Relaxed structures: Fm-3m Pt(110) on Pnma NdGaO3(001)

4 cells of Pt(110) on 1 of NdGaO3(001), with [1-10] along [100]; the film is strained by −1.1% and −2.1% in the plane and +3.0% along its normal. The learned potential PET-MAD placed the film on the substrate, for up to three pairs of terminations. DFT then relaxed up to 6 Å on each side of the interface, with the rest of the substrate held and the rest of the film rigid, and the same atoms of each slab alone.

The interface (Ga14Nd14O42Pt36), relaxed in r2SCAN+rVV10:
106
Lattice="5.5025 0 0 0 7.7085 0 0 0 44.8" pbc="T T F"
O 1.823 0.044 6.729
O 1.821 3.811 6.73
O 5.271 5.782 7.336
Nd 2.754 5.785 7.645
Nd 2.832 1.931 7.663
Ga 0.217 3.917 7.729
Ga 0.218 7.65 7.729
O 5.381 1.927 7.769
O 4.04 4.003 8.881
O 4.041 7.559 8.882
O 1.213 4.1 9.352
O 1.214 7.458 9.35
O 2.672 1.927 10.082
Nd 0.121 1.928 10.398
Nd 5.337 5.782 10.407
Ga 2.776 0.013 10.474
Ga 2.776 3.843 10.475
O 2.856 5.782 10.796
O 4.34 0.293 11.645
O 4.34 3.561 11.645
O 1.591 0.33 12.065
O 1.591 3.524 12.065
O 0.095 5.781 12.777
Ga 0 0 13.21
Nd 2.995 1.927 13.154
Ga 0 3.854 13.21
Nd 2.507 5.781 13.267
O 5.408 1.927 13.644
O 3.911 4.184 14.356
O 3.911 7.379 14.356
O 1.16 4.184 14.776
O 1.16 7.379 14.776
O 2.657 1.927 15.488
Ga 2.751 0 15.922
Ga 2.751 3.854 15.922
Nd 5.259 5.781 15.865
Nd 0.244 1.927 15.978
O 2.846 5.781 16.355
O 4.343 0.33 17.067
O 4.343 3.524 17.067
O 1.591 0.33 17.488
O 1.591 3.524 17.488
O 0.095 5.781 18.2
Ga 0 0 18.633
Nd 2.995 1.927 18.577
Ga 0 3.854 18.633
Nd 2.507 5.781 18.689
O 5.408 1.927 19.067
O 3.911 4.187 19.763
O 3.911 7.375 19.764
O 1.183 4.177 20.201
O 1.183 7.386 20.201
O 2.646 1.926 20.924
Nd 5.258 5.781 21.273
Ga 2.771 0.019 21.358
Nd 0.252 1.927 21.387
Ga 2.77 3.834 21.357
O 2.832 5.781 21.786
O 4.425 0.246 22.36
O 4.425 3.608 22.36
O 1.605 0.276 22.971
O 1.605 3.576 22.971
O 0.11 5.78 23.742
Ga 5.39 0.043 23.988
Ga 5.389 3.809 23.987
Nd 2.448 5.78 24.067
O 0.1 1.927 24.44
Nd 2.554 1.926 24.43
O 3.708 3.973 24.873
O 3.708 7.588 24.872
Pt 0.893 3.864 26.697
Pt 0.893 7.681 26.697
Pt 3.655 3.854 26.867
Pt 3.655 7.689 26.867
Pt 2.208 1.918 28.05
Pt 5.029 1.918 28.092
Pt 2.205 5.772 28.067
Pt 5.032 5.772 28.108
Pt 3.599 3.845 29.5
Pt 3.599 7.698 29.5
Pt 0.854 3.839 29.555
Pt 0.854 7.705 29.555
Pt 2.231 1.917 30.956
Pt 4.974 1.917 30.968
Pt 2.23 5.771 30.961
Pt 4.977 5.771 30.971
Pt 0.855 3.844 32.389
Pt 3.606 3.844 32.389
Pt 0.855 7.699 32.389
Pt 3.606 7.699 32.389
Pt 2.232 1.918 33.798
Pt 4.983 1.918 33.798
Pt 2.232 5.772 33.798
Pt 4.983 5.772 33.798
Pt 0.857 3.846 35.235
Pt 3.609 3.846 35.235
Pt 0.857 7.7 35.235
Pt 3.609 7.7 35.235
Pt 2.236 1.918 36.736
Pt 4.987 1.918 36.736
Pt 2.236 5.772 36.736
Pt 4.987 5.772 36.736
Pt 0.864 3.845 37.99
Pt 3.615 3.845 37.99
Pt 0.864 7.7 37.99
Pt 3.615 7.7 37.99

The strained slab of Fm-3m Pt(110) alone (Pt36), relaxed in r2SCAN+rVV10:
36
Lattice="5.5025 0 0 0 7.7085 0 0 0 25.6" pbc="T T F"
Pt 0.886 3.838 7.246
Pt 3.637 3.838 7.246
Pt 0.886 7.693 7.246
Pt 3.637 7.693 7.246
Pt 2.261 1.911 8.5
Pt 5.012 1.911 8.5
Pt 2.261 5.765 8.5
Pt 5.012 5.765 8.5
Pt 0.883 3.838 9.988
Pt 3.635 3.838 9.988
Pt 0.883 7.692 9.988
Pt 3.635 7.692 9.988
Pt 2.258 1.911 11.393
Pt 5.01 1.911 11.393
Pt 2.258 5.765 11.393
Pt 5.01 5.765 11.393
Pt 0.882 3.838 12.806
Pt 3.634 3.838 12.806
Pt 0.882 7.692 12.806
Pt 3.634 7.692 12.806
Pt 2.259 1.912 14.215
Pt 5.011 1.912 14.215
Pt 2.259 5.766 14.215
Pt 5.011 5.766 14.215
Pt 0.885 3.84 15.652
Pt 3.636 3.84 15.652
Pt 0.885 7.694 15.652
Pt 3.636 7.694 15.652
Pt 2.263 1.912 17.154
Pt 5.015 1.912 17.154
Pt 2.263 5.766 17.154
Pt 5.015 5.766 17.154
Pt 0.891 3.839 18.407
Pt 3.643 3.839 18.407
Pt 0.891 7.693 18.407
Pt 3.643 7.693 18.407

The interface (Ga14Nd14O42Pt36), relaxed in r2SCAN+rVV10:
106
Lattice="5.5025 0 0 0 7.7085 0 0 0 44.8" pbc="T T F"
O 3.449 0.151 6.64
O 1.671 3.879 6.655
O 0.166 6.019 7.334
Ga 5.07 0.04 7.599
Nd 2.657 2.074 7.704
Ga 0.163 4.015 7.692
Nd 2.57 5.934 7.669
O 0.077 1.833 7.813
O 4.004 4.089 8.526
O 4.171 7.469 9.232
O 1.39 7.52 9.269
O 1.181 4.035 9.359
O 2.804 1.987 10.13
Nd 0.1 1.84 10.391
Nd 5.409 5.813 10.438
Ga 2.779 0.016 10.54
Ga 2.717 3.843 10.591
O 2.833 5.734 10.847
O 4.379 3.582 11.627
O 4.317 0.293 11.767
O 1.591 0.33 12.117
O 1.591 3.524 12.117
O 0.095 5.781 12.829
Nd 2.995 1.927 13.207
Ga 0 0 13.263
Ga 0 3.854 13.263
Nd 2.507 5.781 13.319
O 5.408 1.927 13.696
O 3.911 4.184 14.408
O 3.911 7.379 14.408
O 1.16 4.184 14.829
O 1.16 7.379 14.829
O 2.657 1.927 15.541
Nd 5.259 5.781 15.918
Ga 2.751 0 15.974
Nd 0.244 1.927 16.03
Ga 2.751 3.854 15.974
O 2.846 5.781 16.408
O 4.343 0.33 17.12
O 4.343 3.524 17.12
O 1.591 0.33 17.54
O 1.591 3.524 17.54
O 0.095 5.781 18.252
Nd 2.995 1.927 18.63
Ga 0 0 18.686
Ga 0 3.854 18.686
Nd 2.507 5.781 18.742
O 5.408 1.927 19.119
O 3.873 4.151 19.784
O 4.018 7.399 19.983
O 1.266 7.341 20.078
O 1.11 4.121 20.298
O 2.765 1.928 21.075
Ga 2.76 3.871 21.385
Nd 5.354 5.857 21.425
Ga 2.65 7.702 21.391
Nd 0.082 2.027 21.465
O 2.707 5.771 21.751
O 4.394 3.771 22.453
O 1.137 0.26 22.575
O 3.882 0.041 23.006
O 1.616 3.586 23.06
O 0.158 5.777 23.872
Ga 5.48 3.842 24.137
Nd 2.643 5.806 24.076
Ga 5.498 0.035 24.152
Nd 2.836 1.919 24.184
O 5.249 1.929 24.221
O 1.694 0.029 25.041
O 3.779 4.003 25.002
Pt 1.275 3.75 26.777
Pt 4.2 7.582 26.785
Pt 4.066 3.747 26.962
Pt 1.402 7.59 26.998
Pt 2.736 1.816 28.155
Pt 5.486 1.823 28.179
Pt 2.737 5.665 28.174
Pt 5.486 5.668 28.191
Pt 1.366 3.743 29.64
Pt 4.114 3.742 29.611
Pt 1.355 7.601 29.626
Pt 4.104 7.602 29.638
Pt 2.735 1.818 31.059
Pt 5.486 1.817 31.064
Pt 2.737 5.67 31.063
Pt 5.486 5.67 31.066
Pt 1.36 3.743 32.488
Pt 4.111 3.743 32.488
Pt 1.36 7.598 32.488
Pt 4.111 7.598 32.488
Pt 2.736 1.817 33.897
Pt 5.488 1.817 33.897
Pt 2.736 5.671 33.897
Pt 5.488 5.671 33.897
Pt 1.362 3.745 35.334
Pt 4.113 3.745 35.334
Pt 1.362 7.599 35.334
Pt 4.113 7.599 35.334
Pt 2.74 1.817 36.836
Pt 5.492 1.817 36.836
Pt 2.74 5.671 36.836
Pt 5.492 5.671 36.836
Pt 1.368 3.744 38.089
Pt 4.12 3.744 38.089
Pt 1.368 7.599 38.089
Pt 4.12 7.599 38.089
